Relaxed structures: P63/mmc BN(0001) on P63/mmc WS2(0001)

7 cells of BN(0001) on 4 of WS2(0001), with [1-540] along [11-20]; the film is strained by −4.3% and −4.3% in the plane and −2.2% along its normal. The learned potential PET-MAD placed the film on the substrate, for up to three pairs of terminations. DFT then relaxed up to 6 Å on each side of the interface, with the rest of the substrate held and the rest of the film rigid, and the same atoms of each slab alone.

The interface (42 B, 42 N, 32 S and 16 W atoms), relaxed in r2SCAN+rVV10:
132
Lattice="6.3348 0 0 -3.1674 5.4861 0 0 0 56" pbc="T T F"
S 1.585 0.913 7.502
S 4.752 0.913 7.502
S 0.001 3.656 7.502
S 3.169 3.656 7.502
W -0.001 1.827 9.063
W 3.167 1.827 9.063
W -1.584 4.57 9.063
W 1.583 4.57 9.063
S 1.584 0.914 10.626
S 4.751 0.914 10.626
S 0 3.657 10.626
S 3.168 3.657 10.626
S 0 1.829 13.678
S 3.167 1.829 13.678
S -1.584 4.572 13.678
S 1.584 4.572 13.678
W 1.584 0.914 15.24
W 4.751 0.914 15.24
W 0 3.657 15.24
W 3.167 3.657 15.24
S 0 1.829 16.802
S 3.167 1.829 16.802
S -1.584 4.572 16.802
S 1.584 4.572 16.802
S 1.584 0.914 19.888
S 4.751 0.914 19.888
S 0 3.657 19.888
S 3.167 3.657 19.888
W 0 1.829 21.45
W 3.167 1.829 21.45
W -1.584 4.572 21.45
W 1.584 4.572 21.45
S 1.584 0.914 23.011
S 4.751 0.914 23.011
S 0 3.657 23.011
S 3.167 3.657 23.011
S 0.006 1.831 26.038
S 3.173 1.831 26.037
S -1.577 4.574 26.038
S 1.588 4.574 26.038
W 1.589 0.916 27.6
W 4.758 0.917 27.599
W 0.005 3.659 27.601
W 3.173 3.66 27.599
S 0.006 1.831 29.164
S 3.173 1.831 29.156
S -1.578 4.574 29.162
S 1.589 4.574 29.16
N 3.746 0.6 32.321
B 3.288 1.907 32.329
N 1.927 2.166 32.349
N 4.193 2.955 32.321
N 0.121 3.735 32.254
B -0.333 5.041 32.349
B -0.782 2.689 32.372
B 1.479 3.477 32.357
B 5.098 0.342 32.486
B 1.026 1.125 32.505
B 3.742 4.257 32.47
N 2.382 4.517 32.516
N -1.683 5.302 32.532
N -0.334 1.392 32.579
B 3.759 0.608 35.632
N 3.307 1.914 35.568
B 1.949 2.175 35.629
B 4.211 2.959 35.633
N 1.496 3.481 35.629
B 0.139 3.743 35.646
N -0.313 5.049 35.63
N 5.115 0.347 35.712
N 1.045 1.131 35.709
B -0.313 1.392 35.701
N -0.766 2.698 35.664
N 3.759 4.265 35.684
B 2.401 4.527 35.676
B -1.671 5.31 35.678
B 5.117 0.345 38.908
N 3.76 0.606 38.909
B 1.044 1.129 38.908
N -0.313 1.39 38.909
B 3.307 1.913 38.908
N 1.95 2.174 38.909
B -0.766 2.697 38.908
N 4.212 2.958 38.909
B 1.497 3.48 38.908
N 0.14 3.741 38.909
B 3.759 4.264 38.908
N 2.402 4.525 38.909
B -0.313 5.048 38.908
N -1.67 5.309 38.909
N 5.117 0.343 42.074
B 3.76 0.604 42.075
N 1.045 1.127 42.074
B -0.313 1.388 42.075
N 3.307 1.91 42.074
B 1.95 2.172 42.075
N -0.765 2.694 42.074
B 4.212 2.955 42.075
N 1.497 3.478 42.074
B 0.14 3.739 42.075
N 3.76 4.261 42.074
B 2.402 4.523 42.075
N -0.312 5.045 42.074
B -1.67 5.307 42.075
B 5.11 0.318 45.31
N 3.753 0.579 45.31
B 1.038 1.102 45.31
N -0.32 1.363 45.31
B 3.3 1.885 45.31
N 1.943 2.147 45.31
B -0.772 2.669 45.31
N 4.205 2.93 45.31
B 1.49 3.453 45.31
N 0.133 3.714 45.31
B 3.753 4.237 45.31
N 2.395 4.498 45.31
B -0.32 5.02 45.31
N -1.677 5.282 45.31
N 5.115 0.351 48.572
B 3.758 0.612 48.578
N 1.043 1.135 48.572
B -0.315 1.396 48.578
N 3.305 1.918 48.572
B 1.948 2.18 48.578
N -0.767 2.702 48.572
B 4.21 2.963 48.578
N 1.496 3.486 48.572
B 0.138 3.747 48.578
N 3.758 4.269 48.572
B 2.4 4.531 48.578
N -0.314 5.053 48.572
B -1.672 5.315 48.578

The strained slab of P63/mmc BN(0001) alone (42 B and 42 N atoms), relaxed in r2SCAN+rVV10:
84
Lattice="6.3348 0 0 -3.1674 5.4861 0 0 0 30.24" pbc="T T F"
N -1.657 5.265 6.948
B 1.061 1.087 7.011
N 1.971 2.133 6.966
B 1.516 3.439 7.039
N 0.157 3.698 6.957
B -0.296 5.006 7.009
B 3.324 1.871 7.122
B -0.746 2.655 7.102
B 3.778 4.223 7.105
B 5.133 0.303 7.191
N 3.773 0.562 7.158
N -0.291 1.349 7.162
N 4.231 2.917 7.191
N 2.418 4.481 7.176
N 1.068 1.111 10.33
N 1.521 3.462 10.344
B 0.163 3.723 10.344
N -0.289 5.029 10.327
N 5.141 0.327 10.413
B 3.783 0.588 10.38
B -0.289 1.372 10.376
N 3.33 1.894 10.403
B 1.973 2.155 10.355
N -0.742 2.678 10.375
B 4.236 2.939 10.4
N 3.784 4.246 10.406
B 2.426 4.507 10.39
B -1.647 5.29 10.356
B 5.143 0.332 13.619
N 3.785 0.593 13.619
B 1.07 1.116 13.619
N -0.287 1.377 13.619
B 3.333 1.9 13.619
N 1.976 2.161 13.619
B -0.74 2.683 13.619
N 4.238 2.944 13.619
B 1.523 3.467 13.619
N 0.166 3.728 13.619
B 3.785 4.251 13.619
N 2.428 4.512 13.619
B -0.287 5.035 13.619
N -1.644 5.296 13.619
N 5.143 0.33 16.785
B 3.786 0.591 16.785
N 1.071 1.113 16.785
B -0.287 1.375 16.785
N 3.333 1.897 16.785
B 1.976 2.159 16.785
N -0.739 2.681 16.785
B 4.238 2.942 16.785
N 1.523 3.464 16.785
B 0.166 3.726 16.785
N 3.786 4.248 16.785
B 2.428 4.51 16.785
N -0.287 5.032 16.785
B -1.644 5.293 16.785
B 5.136 0.305 20.02
N 3.779 0.566 20.021
B 1.064 1.088 20.02
N -0.294 1.35 20.021
B 3.326 1.872 20.02
N 1.968 2.133 20.021
B -0.746 2.656 20.02
N 4.231 2.917 20.021
B 1.516 3.44 20.02
N 0.159 3.701 20.021
B 3.779 4.223 20.02
N 2.421 4.484 20.021
B -0.294 5.007 20.02
N -1.651 5.268 20.021
N 5.141 0.338 23.283
B 3.784 0.599 23.289
N 1.069 1.121 23.283
B -0.289 1.383 23.289
N 3.331 1.905 23.283
B 1.974 2.167 23.289
N -0.741 2.689 23.283
B 4.236 2.95 23.289
N 1.521 3.473 23.283
B 0.164 3.734 23.289
N 3.784 4.256 23.283
B 2.426 4.518 23.289
N -0.289 5.04 23.283
B -1.646 5.301 23.289
